Relaxed structures from a DFT study of one H2 molecule in organosilicate glass (SiCOH) with one methyl group to each Si (modelled as Si22C22O33H66)

They can include metastable forms, forms that only their symmetry keeps from distorting, and reference structures, such as a clean host or a free molecule. Many lattices were held, and may come from another functional. Learned potentials proposed many of the starting structures, and made any amorphous part.

A cell of the film with one added H2 (22 C, 68 H, 33 O and 22 Si atoms), relaxed in r2SCAN+rVV10:
145
Lattice="11.9226 0.101 -0.072 0.0994 11.7058 -0.0318 -0.0716 -0.0326 11.9666" pbc="T T T"
O 4.504 4.84 -0.008
O 2.153 3.627 0.097
O 0.831 1.336 0.392
O 4.424 2.291 0.449
O 6.17 0.315 0.584
Si 4.591 0.696 0.582
H 4.241 9.188 0.633
H 4.726 7.494 0.726
Si 3.643 3.689 0.758
O 6.964 4.709 0.978
Si 9.99 10.475 1.124
O 10.563 0.246 1.222
C 4.77 8.452 1.252
H 5.819 8.757 1.308
O 8.377 10.632 1.322
H 8.177 7.503 1.535
Si 11.764 1.27 1.601
H 0.218 5.466 1.724
H 8.452 2.041 1.769
Si 7.247 11.678 1.827
O 11.092 2.72 1.867
O 3.945 0.203 1.986
H 1.68 8.594 1.953
H 2.109 6.898 2.105
O 9.261 4.532 2.22
H 10.551 8.313 2.158
Si 7.777 5.179 2.294
C 10.666 9.367 2.429
C 7.884 1.507 2.535
C 7.871 7.01 2.462
C 3.596 3.993 2.57
C 2.164 7.865 2.612
H 11.729 9.55 2.602
C 11.926 5.31 2.695
H 6.894 7.407 2.746
Si 10.67 3.977 2.792
H 3.204 4.983 2.822
H 7.104 2.184 2.9
Si 3.919 8.361 2.883
H 1.408 11.351 2.919
H 4.618 3.943 2.964
O 6.289 10.973 2.961
H 2.988 3.241 3.084
C 0.769 0.577 3.15
H 0.941 4.911 3.244
H 11.572 6.216 3.198
H 8.578 7.287 3.251
Si 4.704 11.242 3.3
H 8.567 1.302 3.369
H 10.142 9.527 3.377
H 1.511 1.323 3.454
H 1.586 7.796 3.538
O 6.994 4.536 3.578
O 3.949 9.846 3.6
O 4.665 7.332 3.912
H 0.091 0.415 3.995
O 10.525 3.43 4.325
H 4.769 1.674 4.502
C 4.41 0.673 4.759
H 3.358 0.757 5.051
Si 7.111 4.847 5.176
H 10.185 7.406 5.161
H 0.034 7.44 5.294
O 6.588 6.354 5.441
Si 5.226 7.24 5.438
H 6.247 9.455 5.392
H 2.45 9.151 5.477
H 4.976 0.323 5.627
O 8.681 4.822 5.586
Si 9.99 3.88 5.794
C 11.042 7.576 5.822
H 5.097 3.624 5.86
H 6.53 2.584 5.962
C 6.157 3.599 6.132
H 2.168 8.819 6.082
C 5.664 8.892 6.13
H 10.956 8.581 6.246
H 8.947 1.701 6.262
O 4.099 6.438 6.306
H 4.779 9.481 6.389
O 11.11 4.804 6.536
H 1.632 11.306 6.497
H 11.788 11.431 6.466
C 9.599 2.393 6.806
H 6.292 8.767 7.018
H 10.505 1.849 7.087
C 0.766 11.532 7.127
H 6.239 3.817 7.202
Si 11.049 6.311 7.161
H 0.688 0.896 7.395
H 2.223 4.322 7.626
H 3.719 1.095 7.691
H 9.086 2.687 7.729
H 3.852 3.649 7.828
Si 3.867 6.122 7.886
O 9.699 6.432 8.059
C 3.175 4.441 8.156
O 0.41 6.363 8.227
O 0.879 8.943 8.29
H 4.885 11.524 8.272
O 2.868 7.25 8.491
C 4.232 0.721 8.582
O 5.299 6.298 8.643
Si 0.811 10.518 8.665
H 8.5 11.54 8.676
H 4.961 1.478 8.89
Si 1.329 7.513 8.922
H 5.206 9.41 8.997
O 7.572 7.543 9.087
H 2.98 4.288 9.224
O 9.88 8.78 9.237
Si 9.16 7.318 9.306
H 5.792 3.633 9.521
O 2.141 10.859 9.534
O 11.414 10.897 9.504
Si 6.095 7.261 9.691
C 8.629 11.336 9.744
H 0.051 4.003 9.75
Si 3.028 0.386 9.933
H 11.099 2.57 9.85
H 7.5 3.895 9.904
C 5.248 8.868 9.947
Si 10.044 10.192 10.03
H 7.691 10.927 10.133
O 2.145 1.731 10.18
H 8.706 0.588 10.28
C 6.521 3.656 10.336
H 4.221 8.749 10.297
C 11.669 3.332 10.395
H 5.784 9.49 10.671
H 6.578 2.658 10.783
C 1.211 7.499 10.761
C 9.553 6.472 10.897
H 9.022 5.521 10.996
H 10.625 6.258 10.95
H 11.001 3.788 11.133
O 6.282 6.427 11.079
H 0.235 7.829 11.128
H 1.415 6.497 11.16
H 1.965 8.18 11.175
Si 1.194 2.456 11.286
O 3.892 11.654 11.272
Si 6.026 4.909 11.597
O 10.189 9.822 11.614
H 9.291 7.098 11.754

A cell of the film (22 C, 66 H, 33 O and 22 Si atoms), relaxed in r2SCAN+rVV10:
143
Lattice="11.9226 0.101 -0.072 0.0994 11.7058 -0.0318 -0.0716 -0.0326 11.9666" pbc="T T T"
O 4.591 4.743 -0.026
O 2.204 3.644 0.107
O 0.771 1.416 0.236
O 6.15 0.227 0.393
Si 4.565 0.596 0.464
O 4.404 2.199 0.492
Si 3.695 3.639 0.763
Si 10.059 10.596 0.817
O 7.004 4.587 1.069
H 3.012 8.759 1.118
O 8.449 10.634 1.085
O 10.552 0.361 1.179
H 4.6 7.978 1.193
H 3.135 7.009 1.365
Si 11.772 1.379 1.498
H 0.205 5.596 1.546
H 8.042 7.462 1.462
H 8.4 2.048 1.561
C 3.589 7.972 1.618
H 11.934 9.249 1.625
Si 7.275 11.622 1.611
H 10.43 8.328 1.73
O 11.129 2.837 1.798
O 4.062 11.674 1.802
C 10.868 9.32 1.872
C 7.846 1.489 2.32
O 9.313 4.648 2.304
Si 7.784 5.183 2.357
C 7.733 7.022 2.414
C 3.664 4.001 2.566
C 0.085 5.339 2.605
H 6.717 7.365 2.626
H 7.037 2.134 2.678
Si 10.767 4.099 2.747
H 3.304 5.014 2.772
O 6.372 10.856 2.75
H 1.352 11.386 2.792
H 10.779 9.574 2.934
C 0.836 0.676 3.003
H 4.683 3.939 2.965
H 1.062 5.034 2.988
H 3.032 3.296 3.118
H 11.699 6.345 3.067
H 1.677 1.347 3.205
H 8.528 1.307 3.159
H 8.383 7.415 3.204
Si 4.815 11.171 3.171
Si 3.645 8.29 3.437
O 7.044 4.527 3.661
O 4.074 9.85 3.708
H 0.214 0.639 3.904
H 1.221 8.552 3.85
O 4.808 7.349 4.106
H 5.09 1.699 4.166
O 10.744 3.564 4.29
C 2.049 8.02 4.331
H 1.796 6.956 4.37
C 4.643 0.76 4.507
H 3.607 0.967 4.797
H 11.535 7.58 5.178
Si 7.205 4.798 5.26
H 5.182 0.437 5.404
H 9.783 7.325 5.386
H 2.123 8.378 5.365
O 8.777 4.709 5.631
O 6.755 6.326 5.572
Si 5.395 7.208 5.619
H 6.374 9.443 5.627
Si 10.149 3.854 5.777
H 5.169 3.595 5.937
C 10.72 7.556 5.906
H 9.252 1.581 6.062
H 6.599 2.554 6.07
H 0.168 11.346 6.058
C 6.226 3.573 6.219
H 1.924 11.22 6.196
H 10.631 8.553 6.348
C 5.785 8.86 6.344
O 4.265 6.384 6.461
O 11.179 4.804 6.609
H 4.872 9.423 6.567
C 9.839 2.276 6.673
C 1.017 11.547 6.718
H 0.986 0.925 6.898
H 10.764 1.77 6.962
Si 11.003 6.304 7.228
H 6.299 3.807 7.287
H 6.376 8.756 7.259
H 3.75 1.183 7.567
H 9.273 2.479 7.589
H 2.27 4.371 7.809
H 3.893 3.694 8.044
Si 3.928 6.161 8.036
O 0.985 9.04 7.991
H 8.331 11.3 8.138
O 9.729 6.297 8.249
O 0.431 6.485 8.169
H 4.832 11.551 8.157
C 3.217 4.499 8.345
Si 0.845 10.625 8.304
C 4.222 0.774 8.467
O 2.905 7.328 8.508
H 4.985 1.486 8.798
Si 1.348 7.673 8.796
O 5.317 6.365 8.859
O 11.322 11.012 8.926
O 9.942 8.775 9.076
O 7.616 7.569 9.229
C 8.506 11.267 9.219
O 2.03 11.02 9.345
H 3.017 4.378 9.415
Si 9.215 7.343 9.382
H 5.21 9.488 9.413
H 6.011 3.687 9.51
H 8.486 0.592 9.613
Si 10.027 10.31 9.618
H 11.169 2.87 9.711
H 0.193 4.265 9.748
H 7.627 10.815 9.694
Si 2.98 0.476 9.795
Si 6.164 7.281 9.9
H 7.695 3.868 10.033
O 2.167 1.854 10.087
C 11.757 3.561 10.326
C 5.328 8.863 10.304
C 6.677 3.649 10.377
C 1.139 7.869 10.616
H 4.329 8.689 10.715
H 6.664 2.63 10.78
H 0.14 8.204 10.903
H 1.854 8.623 10.966
H 5.901 9.436 11.042
H 11.089 3.995 11.078
H 10.723 6.512 11.13
C 9.649 6.707 11.056
H 1.36 6.931 11.139
O 3.817 11.67 11.124
Si 1.22 2.566 11.205
O 6.398 6.394 11.246
O 10.251 10.22 11.225
H 9.123 5.772 11.277
Si 6.123 4.847 11.664
H 9.38 7.431 11.829

A cell of the film with one added H2 (22 C, 68 H, 33 O and 22 Si atoms), relaxed in r2SCAN+rVV10:
145
Lattice="12.3945 -0.1529 0.0934 -0.1521 12.0076 0.1371 0.0972 0.1353 11.3159" pbc="T T T"
H 4.545 3.77 0.137
H 5.01 2.069 0.268
H 11.371 10.906 0.312
C 5.402 11.114 0.309
H 11.778 2.744 0.357
H 5.072 10.071 0.358
H 1.119 0.716 0.482
H 6.221 3.346 0.489
Si 0.047 5.25 0.51
Si 7.243 11.238 0.479
H 7.624 1.653 0.668
C 5.182 3.066 0.683
C 5.759 6.705 0.751
H 4.713 6.395 0.873
H 2.524 1.625 1.044
H 9.788 7.214 0.994
H 9.175 3.434 1.056
H 8.453 5.047 1.135
C 9.171 8.113 1.091
C 0.826 8.759 1.129
H 1.311 9.74 1.131
H 4.907 11.669 1.115
H 2.44 11.864 1.103
C 1.946 0.709 1.197
O 1.484 5.009 1.239
H 6.391 5.97 1.259
H 5.876 7.659 1.281
H 12.175 8.751 1.511
H 9.771 8.875 1.598
C 8.847 4.223 1.74
O 11.365 5.494 1.76
H 8.332 7.887 1.757
H 1.303 8.144 1.9
O 7.648 10.842 2.011
H 3.984 8.852 2.339
H 8.033 3.833 2.357
Si 4.759 3.159 2.471
O 3.29 3.814 2.665
Si 2.134 4.931 2.716
H 9.127 1.544 2.803
Si 10.259 4.821 2.753
Si 1.296 0.641 2.919
O 2.761 6.367 3.097
O 4.705 1.686 3.17
O 0.484 2.012 3.218
O 9.971 10.629 3.248
O 0.134 11.395 3.22
O 5.845 4.068 3.274
C 4.014 8.882 3.433
Si 8.44 11.193 3.377
C 8.582 0.996 3.577
H 7.557 1.385 3.616
O 10.937 3.582 3.566
H 11.567 8.078 3.571
H 4.994 9.274 3.727
O 1.03 4.522 3.823
O 9.815 5.96 3.818
H 3.245 9.586 3.769
O 2.507 0.447 3.996
Si 3.723 7.2 4.117
Si 11.344 10.489 4.122
Si 12.382 3.137 4.176
O 5.132 6.398 4.294
C 11.799 8.728 4.418
Si 3.87 1.177 4.49
H 9.072 1.229 4.528
H 0.476 8.796 4.541
Si 5.937 5.028 4.578
O 7.678 10.406 4.586
O 8.297 7.853 4.79
O 7.484 5.334 4.854
Si 8.773 6.316 5.011
H 5.118 11.202 5.054
H 11.254 8.337 5.282
O 3.432 2.482 5.366
C 4.927 0.06 5.489
O 11.091 11.265 5.549
O 3.001 7.283 5.57
Si 7.968 9.2 5.64
H 5.82 0.596 5.83
O 5.33 4.258 5.873
C 12.243 2.74 5.961
H 11.478 1.97 6.104
H 0.149 6.262 6.099
H 0.8 2.503 6.242
H 5.645 8.621 6.195
Si 3.933 3.61 6.424
O 2.805 4.775 6.457
O 9.291 9.574 6.514
H 4.236 11.709 6.508
H 11.976 3.621 6.552
C 9.503 6.079 6.682
C 6.532 8.944 6.748
H 8.779 0.561 6.817
H 9.884 5.06 6.805
Si 2.478 6.335 6.792
H 10.32 6.778 6.875
Si 10.313 10.783 6.9
H 7.565 3.281 6.981
C 0.672 6.561 7.013
H 0.428 7.611 7.214
H 3.797 9.642 7.233
H 6.283 9.851 7.308
C 9.515 0.162 7.523
H 7.999 2.897 7.451
H 8.747 6.247 7.459
H 6.768 8.171 7.486
H 10.157 0.987 7.849
H 0.287 5.968 7.85
H 2.169 9.698 7.931
O 11.426 10.191 7.926
C 4.146 2.831 8.082
O 3.32 6.742 8.125
H 3.445 1.996 8.186
H 5.16 2.443 8.225
C 3.234 9.61 8.169
H 6.486 5.632 8.256
H 8.816 11.796 8.535
H 3.517 10.478 8.774
H 3.938 3.54 8.887
Si 3.57 8.044 9.08
C 6.356 5.451 9.329
H 5.444 4.863 9.447
Si 11.39 9.763 9.497
O 5.096 8 9.615
O 0.296 8.98 9.649
H 7.199 4.839 9.67
O 10.033 8.912 9.76
O 7.691 7.794 10.061
H 0.419 3.587 10.184
H -0.03 11.998 10.229
H 7.861 1.393 10.265
Si 6.255 7.043 10.264
H 11.109 3.892 10.429
O 2.588 7.916 10.375
H 10.597 11.917 10.359
C 11.46 11.274 10.556
Si 8.74 8.826 10.743
H 5.159 11.655 10.666
O 0.298 6.634 10.806
Si 1.032 8.092 10.797
O 8.066 10.312 10.789
C 12.034 3.723 10.991
C 8.131 1.064 11.275
H 9.223 1.098 11.364

A cell of the film with one added H2 (22 C, 68 H, 33 O and 22 Si atoms), relaxed in r2SCAN+rVV10:
145
Lattice="12.3945 -0.1529 0.0934 -0.1521 12.0076 0.1371 0.0972 0.1353 11.3159" pbc="T T T"
H 4.54 3.754 0.122
H 4.98 2.047 0.264
H 11.343 10.891 0.322
C 5.39 11.104 0.329
H 11.79 2.751 0.368
H 5.057 10.062 0.39
H 1.098 0.737 0.492
H 6.21 3.307 0.471
Si 0.06 5.257 0.506
Si 7.233 11.223 0.474
H 7.621 1.638 0.658
C 5.168 3.045 0.671
C 5.733 6.702 0.745
H 4.685 6.397 0.86
H 2.505 1.649 1.047
H 9.19 3.458 1.045
H 9.794 7.215 0.987
H 8.456 5.065 1.134
C 9.166 8.106 1.084
C 0.8 8.764 1.13
H 1.256 9.759 1.137
H 4.907 11.667 1.135
H 2.426 11.888 1.098
C 1.931 0.73 1.201
O 1.495 5.012 1.239
H 6.358 5.954 1.242
H 5.854 7.646 1.29
H 12.147 8.722 1.517
H 9.755 8.875 1.593
C 8.858 4.242 1.734
H 8.328 7.869 1.748
O 11.379 5.512 1.753
H 1.298 8.159 1.895
O 7.66 10.829 2
H 8.049 3.843 2.351
H 3.959 8.883 2.381
Si 4.762 3.156 2.463
O 3.3 3.824 2.671
Si 10.272 4.84 2.746
Si 2.144 4.941 2.716
H 9.136 1.532 2.777
Si 1.294 0.652 2.928
O 2.771 6.379 3.092
O 4.707 1.69 3.176
O 0.495 2.024 3.248
O 5.865 4.067 3.24
O 0.127 11.41 3.224
O 9.97 10.613 3.261
Si 8.441 11.186 3.37
C 4.011 8.889 3.475
C 8.592 0.991 3.557
H 7.57 1.387 3.598
O 10.948 3.597 3.551
H 11.598 8.086 3.605
O 1.042 4.54 3.828
O 9.839 5.98 3.816
H 4.996 9.276 3.757
H 3.249 9.586 3.841
O 2.511 0.444 3.995
Si 3.738 7.19 4.124
Si 11.346 10.498 4.135
Si 12.386 3.161 4.184
O 5.153 6.396 4.265
C 11.818 8.745 4.449
Si 3.873 1.175 4.494
H 9.088 1.226 4.504
Si 5.96 5.025 4.546
H 0.494 8.825 4.579
O 7.664 10.41 4.577
O 7.504 5.339 4.819
O 8.311 7.865 4.792
Si 8.786 6.326 5.001
H 5.14 11.21 5.028
H 11.271 8.356 5.313
O 3.438 2.476 5.38
C 4.926 0.046 5.482
O 3.032 7.229 5.586
Si 7.962 9.21 5.637
O 11.089 11.286 5.556
O 5.357 4.251 5.837
H 5.806 0.582 5.858
C 12.231 2.794 5.972
H 11.558 1.943 6.116
H 0.19 6.224 6.101
H 5.642 8.607 6.188
H 0.814 2.685 6.293
Si 3.992 3.583 6.436
H 11.842 3.652 6.528
O 2.859 4.737 6.545
O 9.274 9.607 6.517
H 4.221 11.661 6.477
C 9.493 6.073 6.681
C 6.526 8.941 6.742
H 8.801 0.626 6.827
H 9.806 5.033 6.822
Si 2.511 6.303 6.825
H 10.355 6.72 6.867
Si 10.302 10.809 6.904
C 0.701 6.521 7.024
H 0.454 7.569 7.225
H 3.772 9.634 7.207
H 1.291 0.133 7.263
H 6.265 9.846 7.299
H 8.747 6.304 7.45
C 9.526 0.201 7.531
H 6.769 8.172 7.482
H 1.706 0.647 7.607
H 10.186 1.007 7.867
H 0.307 5.924 7.854
H 2.15 9.69 7.915
O 11.41 10.204 7.929
H 3.997 1.725 8.041
C 4.325 2.769 8.064
C 3.217 9.618 8.148
H 6.417 5.665 8.235
O 3.335 6.756 8.153
H 5.391 2.783 8.308
H 8.816 11.839 8.537
H 3.493 10.505 8.729
H 3.791 3.267 8.879
Si 3.57 8.076 9.087
C 6.254 5.475 9.302
H 5.297 4.957 9.392
Si 11.373 9.764 9.497
O 5.095 8.057 9.628
O 0.282 8.983 9.644
H 7.044 4.8 9.652
O 10.019 8.905 9.75
O 7.688 7.763 10.06
H 0.423 3.586 10.186
H 7.84 1.376 10.254
Si 6.229 7.056 10.26
H -0.048 11.99 10.25
H 11.115 3.893 10.44
O 2.587 7.955 10.382
H 10.579 11.913 10.369
C 11.438 11.266 10.568
Si 8.728 8.811 10.736
H 5.136 11.638 10.685
O 0.316 6.636 10.797
Si 1.026 8.105 10.796
O 8.039 10.289 10.778
C 12.043 3.726 10.996
C 8.12 1.048 11.261
H 9.213 1.082 11.339

A cell of the film with one added H2 (22 C, 68 H, 33 O and 22 Si atoms), relaxed in r2SCAN+rVV10:
145
Lattice="12.3945 -0.1529 0.0934 -0.1521 12.0076 0.1371 0.0972 0.1353 11.3159" pbc="T T T"
H 4.563 3.815 0.146
H 4.982 2.1 0.255
H 11.379 10.876 0.315
C 5.402 11.158 0.324
H 5.064 10.118 0.385
H 1.142 0.696 0.472
H 11.871 2.703 0.519
H 6.226 3.34 0.493
Si 0.072 5.223 0.511
Si 7.245 11.269 0.473
H 7.648 1.681 0.661
C 5.18 3.087 0.683
C 5.733 6.749 0.754
H 4.685 6.453 0.888
H 2.561 1.585 1.033
H 9.167 3.483 1.014
H 9.764 7.228 0.969
C 9.145 8.125 1.072
C 0.746 8.703 1.121
H 1.185 9.706 1.131
H 4.92 11.722 1.131
H 2.444 11.821 1.11
C 1.964 0.68 1.192
H 8.421 5.08 1.165
O 1.514 5.055 1.252
H 6.361 6.007 1.258
H 5.868 7.703 1.279
H 12.089 8.643 1.504
H 9.741 8.886 1.586
C 8.84 4.242 1.733
O 11.37 5.492 1.734
H 8.305 7.892 1.735
H 1.252 8.107 1.888
O 7.665 10.865 1.998
H 8.046 3.819 2.353
H 3.931 8.864 2.365
Si 4.762 3.169 2.473
O 3.288 3.811 2.675
Si 10.266 4.826 2.735
Si 2.146 4.941 2.732
H 9.155 1.55 2.816
Si 1.308 0.638 2.912
O 2.78 6.367 3.133
O 4.72 1.694 3.168
O 0.498 2.014 3.193
O 9.981 10.626 3.246
O 0.145 11.394 3.224
O 5.844 4.087 3.269
Si 8.452 11.198 3.37
O 10.942 3.576 3.531
C 4.015 8.89 3.456
C 8.603 0.998 3.584
H 7.581 1.393 3.621
H 11.573 8.078 3.602
H 5.011 9.273 3.703
O 1.027 4.525 3.821
O 9.84 5.962 3.812
H 3.27 9.599 3.832
O 2.518 0.456 3.993
Si 3.74 7.207 4.146
Si 11.351 10.495 4.127
Si 12.382 3.133 4.154
O 5.151 6.411 4.322
C 11.805 8.737 4.442
Si 3.884 1.181 4.486
H 9.091 1.219 4.539
Si 5.954 5.034 4.582
H 0.481 8.805 4.568
O 7.678 10.403 4.566
O 7.504 5.338 4.835
O 8.323 7.859 4.788
Si 8.793 6.319 5.001
H 5.114 11.192 5.04
H 11.258 8.357 5.31
O 3.449 2.484 5.367
C 4.938 0.055 5.477
O 11.092 11.284 5.546
O 3.016 7.289 5.598
Si 7.972 9.206 5.629
H 5.841 0.581 5.808
C 12.232 2.726 5.935
O 5.356 4.253 5.875
H 11.484 1.939 6.07
H 0.162 6.235 6.07
H 0.794 2.512 6.225
H 5.642 8.632 6.176
Si 3.959 3.607 6.427
H 11.939 3.6 6.525
O 2.833 4.772 6.468
O 9.283 9.605 6.511
H 4.252 11.709 6.502
C 9.503 6.074 6.679
C 6.531 8.946 6.732
H 8.803 0.616 6.833
H 9.841 5.043 6.823
Si 2.48 6.326 6.803
H 10.346 6.742 6.875
Si 10.311 10.806 6.897
C 0.668 6.531 6.995
H 0.412 7.576 7.204
H 3.764 9.641 7.223
H 6.286 9.852 7.295
H 8.746 6.284 7.444
C 9.534 0.193 7.531
H 6.761 8.169 7.467
H 0.279 5.924 7.82
H 10.189 1.002 7.869
H 2.127 9.69 7.901
O 11.421 10.201 7.921
C 4.174 2.81 8.078
H 3.483 1.965 8.164
H 5.192 2.433 8.219
O 3.292 6.741 8.152
C 3.19 9.613 8.153
H 6.477 5.658 8.265
H 8.83 11.824 8.538
H 3.459 10.489 8.753
H 3.954 3.502 8.894
Si 3.536 8.062 9.083
C 6.294 5.482 9.332
H 5.347 4.943 9.409
Si 11.371 9.754 9.486
O 5.063 8.04 9.614
O 0.252 8.934 9.631
H 7.087 4.826 9.709
O 9.998 8.928 9.736
H 10.225 5.995 9.891
H 9.575 5.645 9.987
O 7.653 7.823 10.047
H -0.004 11.959 10.239
H 7.873 1.42 10.257
H 0.546 3.449 10.338
Si 6.217 7.077 10.263
O 2.563 7.938 10.384
H 10.626 11.916 10.368
H 11.217 3.712 10.481
C 11.473 11.252 10.561
Si 8.711 8.846 10.727
H 5.149 11.695 10.682
O 0.307 6.574 10.762
Si 0.996 8.057 10.783
O 8.048 10.336 10.776
C 12.125 3.623 11.085
C 8.145 1.089 11.265
H 9.237 1.114 11.349

A cell of the film with one added H2 (22 C, 68 H, 33 O and 22 Si atoms), relaxed in r2SCAN+rVV10:
145
Lattice="12.3945 -0.1529 0.0934 -0.1521 12.0076 0.1371 0.0972 0.1353 11.3159" pbc="T T T"
H 4.554 3.781 0.113
H 5.013 2.078 0.249
H 11.798 2.736 0.346
H 11.348 10.904 0.347
H 1.137 0.684 0.482
H 6.229 3.35 0.462
Si 0.059 5.244 0.487
H 5.03 10.061 0.513
C 5.351 11.108 0.47
Si 7.2 11.233 0.512
H 7.605 1.643 0.704
C 5.189 3.077 0.66
C 5.718 6.726 0.726
H 4.672 6.417 0.849
H 2.555 1.579 1.035
H 9.175 3.451 1.043
H 9.748 7.219 0.958
H 8.443 5.058 1.148
C 9.128 8.114 1.071
C 0.771 8.735 1.143
H 2.448 11.817 1.112
C 1.964 0.672 1.197
O 1.494 5.006 1.225
H 6.349 5.982 1.222
H 1.222 9.731 1.168
H 5.838 7.672 1.268
H 4.923 11.633 1.332
H 12.114 8.684 1.525
H 9.727 8.872 1.587
C 8.852 4.231 1.74
O 11.375 5.493 1.732
H 8.293 7.875 1.737
H 1.267 8.121 1.903
O 7.696 10.828 2.012
Si 4.774 3.173 2.45
H 8.05 3.83 2.363
H 3.906 8.886 2.368
O 3.304 3.822 2.649
Si 10.278 4.824 2.737
Si 2.143 4.932 2.701
H 9.186 1.526 2.787
Si 1.316 0.634 2.92
O 4.728 1.7 3.149
O 2.759 6.372 3.085
O 0.503 2.009 3.195
O 5.86 4.087 3.246
O 0.159 11.388 3.25
O 10.001 10.598 3.266
Si 8.477 11.183 3.381
O 10.956 3.577 3.537
C 3.976 8.895 3.46
C 8.638 0.988 3.567
H 7.617 1.388 3.605
H 11.623 8.071 3.653
H 4.966 9.281 3.726
O 1.045 4.518 3.813
O 9.86 5.963 3.813
H 3.22 9.593 3.837
O 2.531 0.464 3.996
Si 0.002 3.284 4.062
Si 3.714 7.197 4.117
Si 11.367 10.488 4.155
O 5.137 6.416 4.265
Si 3.902 1.191 4.474
H 9.132 1.221 4.515
Si 5.957 5.053 4.546
C 11.833 8.738 4.493
H 0.506 8.818 4.639
O 7.693 10.414 4.587
O 7.501 5.382 4.799
O 8.388 7.882 4.797
Si 8.81 6.328 4.996
H 5.147 11.208 4.999
C 4.964 0.059 5.45
O 3.478 2.494 5.361
H 11.274 8.359 5.354
O 3.004 7.239 5.576
Si 7.986 9.212 5.644
O 11.089 11.288 5.563
H 5.864 0.587 5.787
O 5.37 4.284 5.849
C 12.258 2.727 5.938
H 11.531 1.921 6.073
H 0.17 6.203 6.097
H 5.671 8.533 6.106
H 0.83 2.536 6.226
Si 4.002 3.603 6.429
H 11.944 3.592 6.529
O 2.858 4.748 6.53
H 4.284 11.694 6.469
O 9.263 9.637 6.562
C 9.499 6.04 6.678
C 6.521 8.889 6.696
H 9.818 4.999 6.8
Si 2.492 6.309 6.816
H 8.806 0.659 6.857
H 10.354 6.687 6.888
Si 10.306 10.835 6.921
C 0.68 6.502 7.019
H 0.42 7.545 7.229
H 3.757 9.652 7.194
H 6.212 9.781 7.248
H 8.742 6.248 7.443
H 6.76 8.122 7.439
C 9.557 0.248 7.54
H 10.232 1.058 7.835
H 0.298 5.895 7.848
H 2.13 9.719 7.893
O 11.413 10.237 7.95
H 3.796 1.811 8.086
C 4.301 2.782 8.058
O 3.307 6.774 8.146
C 3.196 9.641 8.131
H 5.368 2.619 8.239
H 6.391 5.679 8.218
H 6.149 0.062 8.317
H 8.877 11.911 8.575
H 3.478 10.525 8.715
H 6.373 11.524 8.795
H 3.911 3.38 8.886
Si 3.544 8.098 9.074
C 6.241 5.494 9.288
H 5.294 4.961 9.392
Si 11.355 9.79 9.514
H 7.044 4.833 9.634
O 5.071 8.079 9.609
O 0.246 8.986 9.661
O 9.982 8.961 9.754
O 7.665 7.786 10.035
H 0.432 3.574 10.166
Si 6.207 7.079 10.239
H 7.751 1.397 10.293
H -0.049 12.006 10.274
H 11.123 3.876 10.416
O 2.567 7.983 10.374
H 10.581 11.938 10.405
C 11.438 11.285 10.595
Si 8.687 8.839 10.73
O 0.317 6.623 10.779
Si 1.006 8.103 10.797
O 7.966 10.304 10.782
H 5.026 11.677 10.874
C 12.05 3.712 10.975
C 8.071 1.059 11.284
H 9.166 1.088 11.318
